Relaxed point defects in Ga7AlO12 (P-1)

Each is one defect in a periodic cell, named by the atoms that it adds and removes. Nearby atoms may have rearranged, and its site needn't be the most stable one. Unless it was free, the lattice is the bulk crystal's, which may come from another functional.

One interstitial Ni atom (Al6Ga42NiO72), loosely relaxed in r2SCAN:
121
Lattice="-5.3663 1.8145 7.8772 -6.663 5.2165 -7.8956 -10.4101 -6.9908 -0.017" pbc="T T T"
Ga -10.681 2.678 -6.353
Al -12.507 0.044 -6.257
O -13.682 1.66 -6.197
Ni -8.785 3.969 -5.984
O -14.126 -0.842 -5.738
Ga -15.403 0.802 -5.652
Ga -17.26 -1.864 -5.529
O -9.041 2.268 -5.399
O -11.716 3.321 -4.994
O -16.807 -0.237 -4.859
O -12.132 0.563 -4.491
Ga -13.991 -2.061 -4.328
Ga -13.091 2.236 -4.253
Ga -5.588 2.232 -4.235
O -6.796 3.876 -4.086
O -14.775 1.347 -3.762
O -7.303 1.327 -3.732
Ga -18.043 0.298 -3.6
Ga -10.541 0.306 -3.611
Ga -8.545 2.961 -3.564
O -12.394 -2.319 -3.473
O -9.494 4.655 -3.376
O -15.177 -1.502 -3.035
O -10.007 1.909 -2.883
Ga -14.626 0.112 -2.364
O -5.269 2.736 -2.38
O -12.772 2.76 -2.414
Ga -16.612 -2.549 -2.265
Ga -9.166 -2.548 -2.286
Ga -7.157 0.103 -2.334
O -17.906 -0.913 -2.19
O -10.436 -0.912 -2.192
O -10.884 -3.433 -1.759
Al -12.056 -1.824 -1.693
O -7.942 3.567 -1.703
Ga -14.03 -4.463 -1.642
O -20.461 -0.18 -1.593
O -12.993 -0.192 -1.585
O -5.52 -0.194 -1.592
Ga -11.139 2.561 -1.599
Al -9.133 5.17 -1.63
O -15.783 0.714 -1.07
O -13.475 -2.824 -1.014
O -8.313 0.697 -1.039
O -10.556 4.176 -0.937
O -13.323 5.004 -0.551
O -16.265 -2.009 -0.452
Ga -10.751 -4.69 -0.374
O -8.826 -2.027 -0.447
Ga -2.283 -0.338 -0.401
Ga -15.264 2.348 -0.404
Ga -17.227 -0.33 -0.324
Ga -9.768 -0.329 -0.314
Ga -7.804 2.311 -0.336
O -18.473 1.344 -0.209
O -3.495 1.321 -0.206
O -10.995 1.35 -0.176
O -18.927 -1.287 0.138
O -11.47 -1.276 0.138
O -4.058 -1.317 0.087
Ga -20.16 0.408 0.23
Ga -12.695 0.383 0.248
Ga -5.213 0.37 0.25
Ga -14.624 -2.279 0.314
Ga -7.189 -2.299 0.324
O -9.119 -4.96 0.423
O -6.158 2.048 0.422
O -13.646 2.064 0.41
Ga -11.75 4.734 0.359
O -11.916 -4.054 0.904
O -16.486 2.847 0.887
O -21.541 -0.652 1.003
O -14.134 -0.655 1.006
O -6.667 -0.673 1
O -8.977 2.873 0.964
O -1.797 0.458 1.437
O -16.944 0.229 1.514
O -9.458 0.235 1.524
Al -13.313 -5.062 1.61
Ga -11.312 -2.46 1.572
Al -10.391 1.867 1.639
Ga -8.4 4.509 1.587
O -14.492 -3.529 1.69
O -11.595 3.47 1.731
O -4.493 0.941 2.126
O -12.016 0.951 2.151
Ga -15.32 -0.094 2.298
Ga -7.827 -0.089 2.301
Ga -13.288 2.522 2.265
Ga -5.805 2.566 2.254
O -17.168 -2.73 2.359
O -9.685 -2.722 2.374
O -19.924 -1.873 2.896
O -12.451 -1.875 2.892
O -14.731 1.486 3.003
O -7.252 1.52 2.976
O -12.955 -4.631 3.403
O -10.041 2.356 3.413
Ga -4.353 -0.299 3.525
Ga -13.884 -2.942 3.619
Ga -11.914 -0.256 3.569
O -15.146 -1.312 3.702
O -7.692 -1.31 3.709
O -15.58 -3.867 4.101
Ga -16.844 -2.214 4.21
Ga -9.386 -2.22 4.229
Ga -8.435 2.106 4.253
O -10.316 -0.524 4.417
O -5.57 0.286 4.798
O -10.821 -3.288 4.949
O -13.088 0.31 4.863
O -7.879 3.722 4.93
O -13.579 -2.429 5.468
Ga -7.029 -0.744 5.54
Ga -5.009 1.88 5.509
O -8.33 0.886 5.657
O -8.776 -1.621 6.121
Al -9.969 -0.022 6.175
Ga -11.938 -2.664 6.262
O -16.596 -4.483 6.755
O -11.385 -1.026 6.885

One interstitial Ni atom (Al6Ga42NiO72, charge +1, atomic moments summing to 1 μB), loosely relaxed in r2SCAN:
121
Lattice="-5.3663 1.8145 7.8772 -6.663 5.2165 -7.8956 -10.4101 -6.9908 -0.017" pbc="T T T"
Ga -10.741 2.648 -6.332
Ni -8.612 3.763 -6.315
Al -12.515 0.034 -6.245
O -13.671 1.673 -6.181
O -14.129 -0.838 -5.737
Ga -17.226 -1.816 -5.557
Ga -15.388 0.821 -5.647
O -9.062 2.249 -5.403
O -11.704 3.334 -4.959
O -16.81 -0.203 -4.869
O -12.138 0.571 -4.482
Ga -13.989 -2.063 -4.337
Ga -5.596 2.234 -4.262
Ga -13.098 2.244 -4.226
O -6.86 3.884 -4.162
O -7.304 1.323 -3.742
O -14.777 1.355 -3.746
Ga -18.038 0.323 -3.599
Ga -10.55 0.283 -3.61
Ga -8.559 2.923 -3.561
O -12.401 -2.322 -3.471
O -9.48 4.644 -3.484
O -15.194 -1.504 -3.06
O -10.023 1.895 -2.893
Ga -14.63 0.098 -2.365
O -5.291 2.748 -2.413
O -12.782 2.788 -2.378
Ga -16.628 -2.541 -2.295
Ga -9.165 -2.541 -2.294
Ga -7.145 0.106 -2.328
O -17.907 -0.921 -2.218
O -10.437 -0.915 -2.186
O -10.887 -3.423 -1.762
Ga -14.056 -4.442 -1.658
Al -12.06 -1.825 -1.69
O -7.955 3.565 -1.736
Al -9.122 5.17 -1.686
O -20.443 -0.181 -1.614
O -12.995 -0.191 -1.587
O -5.508 -0.192 -1.569
Ga -11.142 2.531 -1.595
O -15.792 0.698 -1.074
O -13.483 -2.824 -1.014
O -6.012 -2.839 -0.966
O -8.31 0.701 -1.042
O -10.552 4.176 -1
O -16.277 -2.026 -0.468
Ga -2.309 -0.198 -0.497
Ga -10.718 -4.645 -0.364
O -8.834 -2.032 -0.446
Ga -15.274 2.318 -0.39
O -13.358 5.071 -0.374
Ga -17.229 -0.343 -0.325
Ga -9.767 -0.333 -0.312
Ga -7.806 2.32 -0.345
O -18.465 1.344 -0.213
O -10.995 1.341 -0.17
O -3.504 1.344 -0.199
O -18.931 -1.294 0.114
O -11.473 -1.28 0.141
O -4.032 -1.303 0.139
Ga -20.139 0.419 0.215
Ga -14.639 -2.291 0.314
Ga -7.206 -2.301 0.333
Ga -12.7 0.368 0.253
Ga -5.228 0.367 0.273
Ga -11.661 4.733 0.345
O -9.093 -4.944 0.425
O -6.162 2.048 0.424
O -13.65 2.056 0.417
O -11.901 -4.07 0.925
O -16.493 2.824 0.897
O -14.145 -0.667 1.003
O -6.666 -0.684 1.02
O -21.518 -0.638 0.989
O -8.983 2.882 0.951
O -1.796 0.393 1.441
O -16.956 0.216 1.518
O -9.454 0.235 1.527
Al -13.303 -5.076 1.626
Ga -11.312 -2.459 1.58
Al -10.388 1.859 1.636
Ga -8.394 4.517 1.574
O -14.491 -3.539 1.692
O -11.595 3.467 1.717
O -4.486 0.92 2.144
O -12.013 0.943 2.155
Ga -15.33 -0.111 2.296
Ga -7.833 -0.099 2.315
Ga -13.293 2.488 2.272
Ga -5.806 2.573 2.251
O -17.175 -2.731 2.366
O -9.674 -2.702 2.376
O -19.928 -1.873 2.884
O -12.444 -1.876 2.902
O -14.737 1.466 3.008
O -7.234 1.506 2.989
O -12.955 -4.635 3.409
O -10.043 2.354 3.409
Ga -13.882 -2.936 3.615
Ga -11.902 -0.259 3.579
Ga -4.434 -0.269 3.586
O -15.148 -1.317 3.707
O -7.684 -1.3 3.741
O -15.582 -3.865 4.095
Ga -16.85 -2.212 4.215
Ga -9.383 -2.21 4.235
Ga -8.435 2.108 4.236
O -10.304 -0.515 4.441
O -13.073 0.31 4.874
O -5.596 0.299 4.899
O -10.814 -3.272 4.96
O -7.881 3.709 4.95
O -13.584 -2.432 5.473
Ga -4.988 1.924 5.515
Ga -7.057 -0.74 5.605
O -8.321 0.898 5.676
O -8.763 -1.604 6.166
Al -9.975 -0.022 6.206
Ga -11.942 -2.653 6.267
O -16.562 -4.443 6.768

One interstitial Ni atom (Al6Ga42NiO72, charge +3, atomic moments summing to 2.9 μB), loosely relaxed in r2SCAN:
121
Lattice="-5.3663 1.8145 7.8772 -6.663 5.2165 -7.8956 -10.4101 -6.9908 -0.017" pbc="T T T"
O -11.125 1.012 -6.889
O -5.864 4.523 -6.874
Ga -10.518 2.666 -6.309
Al -12.616 0.07 -6.217
O -13.708 1.659 -6.161
O -14.155 -0.868 -5.708
Ga -17.425 -1.892 -5.576
Ga -15.442 0.762 -5.627
O -8.879 2.382 -5.521
O -14.549 -3.683 -4.974
O -11.624 3.302 -4.966
O -16.849 -0.294 -4.887
O -12.176 0.548 -4.449
Ga -14.005 -2.068 -4.278
Ga -13.094 2.249 -4.295
Ga -5.583 2.26 -4.249
O -6.845 3.859 -4.172
O -7.3 1.305 -3.73
O -14.764 1.372 -3.713
Ga -8.545 2.961 -3.665
Ga -10.565 0.239 -3.629
Ga -18.03 0.292 -3.613
O -12.364 -2.312 -3.469
O -9.45 4.654 -3.475
O -15.187 -1.48 -2.998
O -7.759 -1.477 -3.039
O -10.002 1.875 -2.991
O -2.541 1.922 -2.896
O -5.29 2.744 -2.392
Ga -16.63 -2.554 -2.297
Ga -14.642 0.133 -2.307
Ga -7.138 0.094 -2.303
O -12.79 2.816 -2.327
Ga -9.113 -2.596 -2.203
O -17.915 -0.926 -2.205
O -10.429 -0.926 -2.179
O -7.953 3.561 -1.757
O -10.883 -3.452 -1.696
Al -12.056 -1.837 -1.668
Al -9.122 5.149 -1.691
Ga -14.071 -4.453 -1.594
O -20.438 -0.202 -1.567
Ga -11.038 2.512 -1.645
O -13.011 -0.19 -1.51
O -5.5 -0.222 -1.548
O -13.484 -2.817 -0.974
O -15.799 0.717 -0.971
O -8.306 0.722 -1.038
O -10.523 4.147 -1.007
O -5.957 -2.871 -0.927
Ga -14.003 3.101 -0.881
O -16.307 -2.027 -0.451
O -13.333 4.858 -0.527
O -8.79 -2.018 -0.415
Ga -17.323 -0.382 -0.381
Ga -7.788 2.35 -0.354
Ga -10.742 -4.726 -0.338
Ga -9.739 -0.335 -0.321
Ga -2.296 -0.345 -0.28
O -18.469 1.321 -0.16
O -10.99 1.344 -0.19
O -3.497 1.317 -0.176
O -3.939 -1.354 0.149
O -18.959 -1.309 0.154
O -11.458 -1.317 0.173
Ga -14.67 -2.279 0.328
Ga -12.601 0.276 0.325
Ga -20.181 0.377 0.268
Ga -5.206 0.39 0.27
Ga -11.638 4.712 0.328
O -9.1 -4.975 0.432
Ga -7.154 -2.306 0.352
O -6.163 2.065 0.445
O -13.617 2.012 0.461
Ni -15.424 1.351 0.731
O -11.903 -4.155 0.964
O -6.62 -0.677 1.008
O -14.291 -0.562 1.027
O -8.942 2.883 0.982
O -9.473 0.246 1.513
O -1.982 0.186 1.547
O -16.933 0.253 1.508
Al -13.314 -5.139 1.633
Ga -11.329 -2.53 1.603
Al -10.376 1.882 1.627
Ga -8.362 4.513 1.618
O -14.486 -3.511 1.72
O -11.57 3.451 1.693
O -4.526 0.952 2.136
Ga -7.82 -0.022 2.217
O -12.028 0.936 2.153
Ga -5.795 2.595 2.271
O -9.698 -2.756 2.405
O -17.111 -2.649 2.401
Ga -13.222 2.551 2.364
Ga -15.47 -0.343 2.493
O -14.848 1.446 2.815
O -12.484 -1.872 2.874
O -7.242 1.526 3.034
O -12.966 -4.68 3.427
O -10.076 2.362 3.409
Ga -4.332 -0.269 3.506
O -7.655 -1.284 3.618
Ga -11.914 -0.275 3.593
Ga -13.845 -2.992 3.667
O -15.111 -1.397 3.863
O -15.586 -3.87 4.141
Ga -9.389 -2.227 4.23
Ga -8.481 2.169 4.241
Ga -16.852 -2.263 4.321
O -10.319 -0.532 4.443
O -5.474 0.329 4.828
O -10.772 -3.332 4.987
Ga -7.092 -0.403 5.203
O -13.51 -2.457 5.51
Ga -4.959 1.938 5.561
O -8.323 0.967 5.675
O -8.729 -1.543 6.032
Al -9.955 -0.033 6.217
Ga -11.868 -2.694 6.31
O -6.184 2.437 6.849

One interstitial Fe atom (Al6FeGa42O72, charge +2, atomic moments summing to 3.8 μB), loosely relaxed in r2SCAN:
121
Lattice="-5.3663 1.8145 7.8772 -6.663 5.2165 -7.8956 -10.4101 -6.9908 -0.017" pbc="T T T"
Ga -10.587 2.668 -6.324
Al -12.541 0.04 -6.233
O -13.697 1.663 -6.174
O -14.162 -0.845 -5.759
Ga -17.408 -1.898 -5.641
Ga -15.434 0.796 -5.634
O -8.882 2.352 -5.554
O -11.636 3.296 -4.979
O -16.85 -0.296 -4.921
O -9.547 -0.376 -4.834
O -12.221 0.537 -4.452
Ga -14.014 -2.07 -4.36
Ga -13.105 2.255 -4.269
Ga -5.597 2.207 -4.209
O -6.843 3.839 -4.222
O -14.807 1.356 -3.759
O -7.335 1.29 -3.73
Ga -8.562 2.963 -3.663
Ga -18.018 0.305 -3.637
O -12.428 -2.336 -3.469
Ga -10.669 0.288 -3.535
O -9.456 4.674 -3.531
O -15.191 -1.506 -3.053
O -7.75 -1.465 -3.026
O -10.035 1.923 -2.952
O -2.563 1.952 -2.986
Ga -14.619 0.114 -2.384
O -12.79 2.791 -2.414
O -5.274 2.766 -2.422
Ga -16.627 -2.535 -2.304
Ga -9.155 -2.536 -2.263
Ga -7.177 0.097 -2.264
O -17.905 -0.906 -2.198
O -10.469 -0.906 -2.138
O -7.939 3.569 -1.791
Al -9.117 5.183 -1.785
O -10.902 -3.397 -1.725
Al -12.09 -1.822 -1.67
Ga -14.042 -4.444 -1.632
O -20.442 -0.177 -1.605
O -13.004 -0.174 -1.564
Ga -11.15 2.571 -1.618
O -5.538 -0.204 -1.535
O -11.277 -6.224 -1.112
O -15.766 0.69 -1.059
O -13.506 -2.811 -0.982
O -6.003 -2.844 -0.957
O -8.356 0.75 -1.024
O -10.512 4.198 -1.049
O -13.333 5.203 -0.693
Ga -10.739 -4.651 -0.361
O -16.329 -2.03 -0.435
O -8.81 -1.99 -0.442
Ga -17.235 -0.309 -0.364
Ga -2.322 -0.267 -0.36
Ga -15.333 2.325 -0.39
Ga -7.818 2.373 -0.356
Ga -9.787 -0.328 -0.294
O -18.462 1.324 -0.219
O -3.525 1.34 -0.198
O -11.024 1.39 -0.15
O -19.027 -1.371 0.165
O -11.496 -1.267 0.184
O -3.978 -1.326 0.161
Ga -20.197 0.498 0.202
Ga -12.716 0.367 0.274
Ga -5.232 0.382 0.279
O -9.098 -4.89 0.402
Ga -14.673 -2.296 0.352
Ga -7.186 -2.302 0.35
O -6.196 2.074 0.444
O -13.682 2.11 0.499
Fe -13.009 4.088 0.641
Ga -10.431 4.695 0.726
O -11.906 -4.122 0.948
O -11.188 6.363 0.938
O -6.66 -0.674 1.032
O -14.191 -0.642 1.025
O -16.483 2.829 0.952
O -9.005 3.041 0.957
O -17.024 0.163 1.515
O -1.964 0.213 1.501
O -9.461 0.277 1.53
Al -13.296 -5.137 1.632
Ga -11.355 -2.492 1.594
Ga -18.474 -2.436 1.628
O -14.467 -3.556 1.713
Al -10.409 1.838 1.682
O -11.487 3.473 1.73
O -4.521 0.93 2.126
O -12.06 0.944 2.198
Ga -15.417 -0.181 2.332
Ga -7.826 -0.058 2.303
Ga -5.742 2.523 2.305
O -16.939 -2.684 2.419
O -9.715 -2.729 2.384
Ga -13.41 2.316 2.508
O -19.921 -1.889 2.717
O -12.478 -1.893 2.914
O -7.29 1.579 2.95
O -12.958 -4.671 3.417
O -10.063 2.347 3.432
Ga -4.405 -0.28 3.533
Ga -11.923 -0.301 3.618
Ga -13.884 -2.981 3.659
O -7.7 -1.3 3.695
O -15.131 -1.315 3.772
O -15.57 -3.892 4.168
Ga -9.397 -2.221 4.23
Ga -16.797 -2.232 4.321
Ga -8.452 2.116 4.268
O -10.325 -0.537 4.451
O -5.612 0.316 4.766
O -10.808 -3.304 4.965
O -13.569 -2.416 5.495
Ga -7.073 -0.707 5.493
Ga -5.043 1.848 5.596
O -8.388 0.914 5.651
O -8.77 -1.623 6.151
Al -9.961 -0.022 6.219
Ga -11.927 -2.654 6.263

One interstitial Fe atom (Al6FeGa42O72, charge +4, atomic moments summing to 1.9 μB), loosely relaxed in r2SCAN:
121
Lattice="-5.3663 1.8145 7.8772 -6.663 5.2165 -7.8956 -10.4101 -6.9908 -0.017" pbc="T T T"
O -5.869 4.519 -6.878
Ga -10.501 2.628 -6.313
Al -12.627 0.119 -6.229
O -13.692 1.681 -6.158
O -14.139 -0.861 -5.706
Ga -17.422 -1.89 -5.575
Ga -15.435 0.77 -5.604
O -8.86 2.388 -5.52
O -14.539 -3.654 -4.952
O -11.618 3.284 -4.981
O -16.85 -0.287 -4.887
O -12.179 0.548 -4.456
Ga -13.088 2.254 -4.272
Ga -14.003 -2.034 -4.247
Ga -5.582 2.284 -4.238
O -6.843 3.874 -4.163
Ga -10.559 0.199 -3.671
O -7.293 1.325 -3.712
O -14.764 1.382 -3.685
Ga -8.554 2.965 -3.661
Ga -18.038 0.329 -3.638
O -12.337 -2.309 -3.472
O -9.456 4.658 -3.48
O -15.185 -1.436 -2.968
O -7.769 -1.429 -3.034
O -10.007 1.851 -3.008
O -2.564 1.927 -2.898
O -5.297 2.775 -2.38
Ga -16.641 -2.525 -2.303
Ga -7.131 0.121 -2.279
Ga -14.646 0.172 -2.254
O -12.809 2.803 -2.297
Ga -9.104 -2.555 -2.196
O -17.924 -0.891 -2.227
O -10.432 -0.909 -2.17
O -7.954 3.592 -1.752
Al -12.042 -1.817 -1.651
Ga -11.035 2.506 -1.658
Al -9.136 5.159 -1.702
Ga -14.09 -4.46 -1.583
O -10.877 -3.438 -1.644
O -20.444 -0.193 -1.567
O -13.029 -0.192 -1.452
O -5.49 -0.194 -1.531
O -13.472 -2.818 -0.991
O -8.301 0.759 -1.02
O -10.523 4.145 -1.013
O -5.956 -2.844 -0.902
Ga -14.068 3.066 -0.866
O -15.738 0.807 -0.83
O -16.315 -1.95 -0.46
Ga -17.356 -0.304 -0.461
O -13.35 4.829 -0.527
O -8.789 -1.986 -0.404
Ga -10.74 -4.734 -0.299
Ga -9.729 -0.304 -0.31
Ga -2.299 -0.347 -0.268
Ga -7.777 2.387 -0.344
O -3.497 1.326 -0.161
O -18.473 1.351 -0.17
O -10.998 1.366 -0.178
O -3.938 -1.361 0.165
O -18.95 -1.264 0.15
O -11.455 -1.306 0.192
Ga -14.666 -2.264 0.274
Ga -20.193 0.391 0.27
Ga -5.206 0.41 0.289
Ga -11.649 4.708 0.317
Ga -7.155 -2.27 0.366
Ga -12.574 0.277 0.358
O -9.094 -4.963 0.453
O -13.714 1.963 0.491
O -6.147 2.116 0.454
Fe -15.365 1.207 0.932
O -11.908 -4.139 0.981
O -6.621 -0.642 1.025
O -16.385 2.73 0.974
O -8.918 2.927 1.008
O -14.412 -0.544 1.093
O -16.932 0.315 1.477
O -9.466 0.281 1.524
Al -13.309 -5.129 1.641
Ga -11.319 -2.52 1.621
O -1.979 0.199 1.552
Al -10.368 1.912 1.633
Ga -8.376 4.571 1.616
O -14.502 -3.454 1.716
O -11.581 3.451 1.687
O -4.523 0.974 2.148
Ga -7.816 0.009 2.241
O -12.036 0.948 2.154
Ga -5.764 2.606 2.28
O -9.687 -2.746 2.417
O -17.043 -2.456 2.389
Ga -15.856 -0.828 2.409
Ga -13.211 2.56 2.4
O -14.859 1.422 2.74
O -12.485 -1.851 2.873
O -7.248 1.596 3.017
O -12.985 -4.648 3.428
O -10.084 2.384 3.416
Ga -4.339 -0.282 3.495
O -7.648 -1.263 3.632
Ga -11.938 -0.255 3.603
Ga -13.837 -2.953 3.689
O -15.102 -1.378 3.908
O -15.607 -3.855 4.147
Ga -9.394 -2.197 4.236
Ga -8.497 2.161 4.255
Ga -16.83 -2.288 4.473
O -10.338 -0.509 4.451
O -5.485 0.333 4.812
O -10.761 -3.323 5.002
Ga -7.085 -0.413 5.244
O -13.507 -2.425 5.525
Ga -4.967 1.93 5.561
O -8.321 0.973 5.688
O -8.749 -1.529 6.028
Al -9.961 -0.015 6.227
Ga -11.861 -2.651 6.305
O -6.19 2.446 6.849

One interstitial Fe atom (Al6FeGa42O72, atomic moments summing to 2 μB), loosely relaxed in r2SCAN:
121
Lattice="-5.3663 1.8145 7.8772 -6.663 5.2165 -7.8956 -10.4101 -6.9908 -0.017" pbc="T T T"
Fe -8.468 3.736 -6.73
Ga -10.668 2.719 -6.351
Al -12.476 0.062 -6.25
O -13.652 1.682 -6.186
O -14.086 -0.816 -5.74
Ga -17.276 -1.87 -5.567
Ga -15.376 0.807 -5.647
O -8.99 2.368 -5.431
O -11.672 3.356 -4.977
O -9.36 -0.297 -4.869
O -16.782 -0.241 -4.89
O -12.12 0.571 -4.482
Ga -13.987 -2.046 -4.346
Ga -13.068 2.249 -4.267
Ga -5.586 2.241 -4.252
O -6.819 3.882 -4.124
O -14.762 1.358 -3.763
O -7.301 1.338 -3.748
Ga -18.021 0.298 -3.637
Ga -10.537 0.317 -3.597
Ga -8.542 2.976 -3.598
O -12.405 -2.326 -3.46
O -9.475 4.665 -3.434
O -15.16 -1.49 -3.042
O -9.992 1.925 -2.898
O -2.489 1.884 -2.898
Ga -14.609 0.126 -2.366
O -12.751 2.749 -2.433
O -5.261 2.756 -2.404
Ga -16.604 -2.532 -2.295
Ga -9.156 -2.532 -2.289
Ga -7.161 0.118 -2.349
O -17.879 -0.906 -2.217
O -10.433 -0.903 -2.187
O -10.879 -3.413 -1.754
Al -12.051 -1.812 -1.687
O -7.921 3.577 -1.734
Al -9.092 5.183 -1.676
Ga -14.038 -4.422 -1.645
O -20.418 -0.166 -1.61
O -12.984 -0.187 -1.575
O -5.52 -0.165 -1.609
Ga -11.127 2.568 -1.603
O -15.766 0.726 -1.074
O -13.454 -2.817 -0.987
O -8.313 0.709 -1.045
O -10.472 4.169 -0.967
Ga -2.383 -0.148 -0.572
O -16.244 -2.007 -0.469
O -8.823 -2.019 -0.451
O -13.226 4.751 -0.514
Ga -10.691 -4.641 -0.364
Ga -7.807 2.331 -0.355
Ga -15.258 2.357 -0.392
Ga -17.195 -0.326 -0.331
Ga -9.762 -0.326 -0.307
O -18.428 1.359 -0.22
O -10.987 1.355 -0.18
O -3.506 1.373 -0.177
O -18.886 -1.28 0.116
O -11.462 -1.285 0.149
O -4.18 -1.311 0.093
Ga -20.101 0.448 0.211
Ga -14.621 -2.278 0.331
Ga -7.187 -2.303 0.321
Ga -12.688 0.384 0.259
Ga -5.253 0.372 0.261
O -9.05 -4.906 0.403
O -13.658 2.044 0.439
O -6.162 2.064 0.413
Ga -11.589 4.748 0.371
O -11.881 -4.121 0.947
O -16.462 2.872 0.907
O -14.123 -0.659 1.02
O -6.701 -0.666 0.999
O -21.437 -0.601 1.002
O -8.96 2.882 0.969
O -16.92 0.245 1.509
O -9.461 0.244 1.53
Ga -11.315 -2.483 1.579
Al -10.383 1.871 1.643
Ga -8.376 4.527 1.57
Al -13.311 -5.097 1.673
O -14.484 -3.526 1.706
O -11.545 3.453 1.736
O -1.951 0.337 1.798
O -4.534 0.955 2.148
O -12.009 0.953 2.151
Ga -15.301 -0.07 2.303
Ga -7.838 -0.088 2.312
Ga -13.281 2.541 2.267
Ga -5.803 2.574 2.252
O -17.163 -2.726 2.372
O -9.673 -2.716 2.37
O -19.896 -1.878 2.899
O -12.444 -1.874 2.894
O -7.24 1.518 2.979
O -12.967 -4.603 3.443
O -10.035 2.355 3.423
Ga -13.89 -2.921 3.62
Ga -11.901 -0.252 3.562
Ga -4.384 -0.251 3.567
O -15.147 -1.292 3.707
O -7.675 -1.304 3.719
O -15.588 -3.852 4.113
Ga -16.842 -2.204 4.218
Ga -9.375 -2.219 4.228
Ga -8.429 2.117 4.232
O -10.306 -0.521 4.417
O -10.81 -3.289 4.931
O -13.081 0.318 4.853
O -5.577 0.309 4.862
O -13.589 -2.425 5.471
Ga -4.974 1.914 5.525
Ga -7.023 -0.771 5.564
O -8.326 0.884 5.647
O -8.779 -1.612 6.129
Ga -11.938 -2.671 6.235
Al -9.998 -0.023 6.183
O -16.533 -4.457 6.807
O -11.412 -1.03 6.859

One interstitial Fe atom (Al6FeGa42O72, charge +1, atomic moments summing to 2.9 μB), loosely relaxed in r2SCAN:
121
Lattice="-5.3663 1.8145 7.8772 -6.663 5.2165 -7.8956 -10.4101 -6.9908 -0.017" pbc="T T T"
O -16.2 -2.402 -6.861
O -11.154 1.042 -6.931
Ga -10.603 2.679 -6.308
Al -12.527 0.043 -6.222
O -13.686 1.67 -6.159
O -14.13 -0.837 -5.736
Ga -17.422 -1.87 -5.588
Ga -15.414 0.786 -5.635
O -8.933 2.326 -5.447
O -11.638 3.327 -4.969
O -16.851 -0.266 -4.904
O -9.425 -0.35 -4.828
O -12.169 0.558 -4.447
Ga -14.007 -2.061 -4.333
Ga -13.084 2.254 -4.26
Ga -5.576 2.236 -4.244
O -6.864 3.864 -4.191
O -7.29 1.306 -3.685
O -14.783 1.356 -3.745
Ga -18.025 0.316 -3.616
Ga -10.592 0.29 -3.566
Ga -8.547 2.966 -3.61
O -12.411 -2.313 -3.461
O -9.448 4.676 -3.483
O -15.188 -1.486 -3.044
O -7.713 -1.493 -3.012
O -2.529 1.924 -2.95
O -10.009 1.913 -2.918
Ga -14.616 0.117 -2.356
O -12.769 2.806 -2.406
O -5.27 2.77 -2.416
Ga -16.621 -2.53 -2.303
Ga -9.159 -2.54 -2.283
Ga -7.141 0.083 -2.268
O -17.902 -0.903 -2.205
O -10.443 -0.906 -2.154
O -7.929 3.573 -1.754
O -10.883 -3.402 -1.749
Al -12.065 -1.823 -1.676
Al -9.099 5.186 -1.703
Ga -14.04 -4.44 -1.643
O -20.475 -0.194 -1.582
O -12.991 -0.179 -1.556
Ga -11.135 2.536 -1.61
O -5.495 -0.207 -1.544
O -15.793 0.69 -1.062
O -13.475 -2.82 -0.99
O -5.986 -2.846 -0.965
O -8.324 0.712 -1.021
O -10.476 4.153 -1.021
O -13.137 5.244 -0.676
O -16.282 -2.022 -0.461
Ga -10.7 -4.635 -0.37
O -8.799 -2.02 -0.447
Ga -2.284 -0.231 -0.365
Ga -15.367 2.315 -0.38
Ga -7.803 2.343 -0.353
Ga -17.239 -0.344 -0.314
Ga -9.764 -0.345 -0.293
O -18.46 1.345 -0.205
O -11.021 1.354 -0.158
O -3.501 1.351 -0.195
O -18.945 -1.292 0.13
O -11.47 -1.294 0.168
O -3.95 -1.306 0.154
Ga -20.15 0.432 0.234
Ga -14.649 -2.296 0.329
Ga -7.175 -2.315 0.347
Ga -12.69 0.346 0.288
Ga -5.206 0.381 0.278
O -9.07 -4.917 0.411
O -6.167 2.056 0.423
Ga -11.455 4.751 0.376
O -13.721 2.016 0.528
Fe -13.676 4.019 0.543
O -11.889 -4.13 0.945
O -14.15 -0.669 1.024
O -6.639 -0.686 1.016
O -8.982 2.897 0.955
O -16.961 0.224 1.524
O -9.453 0.237 1.531
O -1.964 0.213 1.508
Al -13.302 -5.125 1.63
Ga -11.336 -2.501 1.592
Ga -8.355 4.518 1.591
O -14.485 -3.541 1.705
Al -10.372 1.857 1.659
O -11.562 3.432 1.762
O -4.511 0.942 2.126
O -12.004 0.91 2.191
Ga -15.347 -0.12 2.311
Ga -7.812 -0.074 2.288
Ga -5.798 2.57 2.262
O -17.137 -2.71 2.366
O -9.698 -2.736 2.387
Ga -13.26 2.376 2.491
O -19.931 -1.867 2.861
O -12.456 -1.899 2.914
O -7.261 1.536 2.971
O -12.962 -4.658 3.417
O -10.038 2.347 3.433
Ga -4.367 -0.258 3.539
Ga -13.895 -2.962 3.626
Ga -11.889 -0.306 3.614
O -15.147 -1.311 3.725
O -7.677 -1.304 3.696
O -15.59 -3.862 4.122
Ga -16.844 -2.207 4.231
Ga -9.375 -2.225 4.23
Ga -8.432 2.112 4.264
O -10.287 -0.529 4.448
O -5.578 0.333 4.771
O -10.809 -3.283 4.964
O -13.574 -2.424 5.475
Ga -7.029 -0.691 5.475
Ga -5.03 1.901 5.549
O -8.322 0.902 5.678
O -8.742 -1.612 6.144
Al -9.938 -0.022 6.214
Ga -11.939 -2.66 6.271
O -16.605 -4.399 6.772
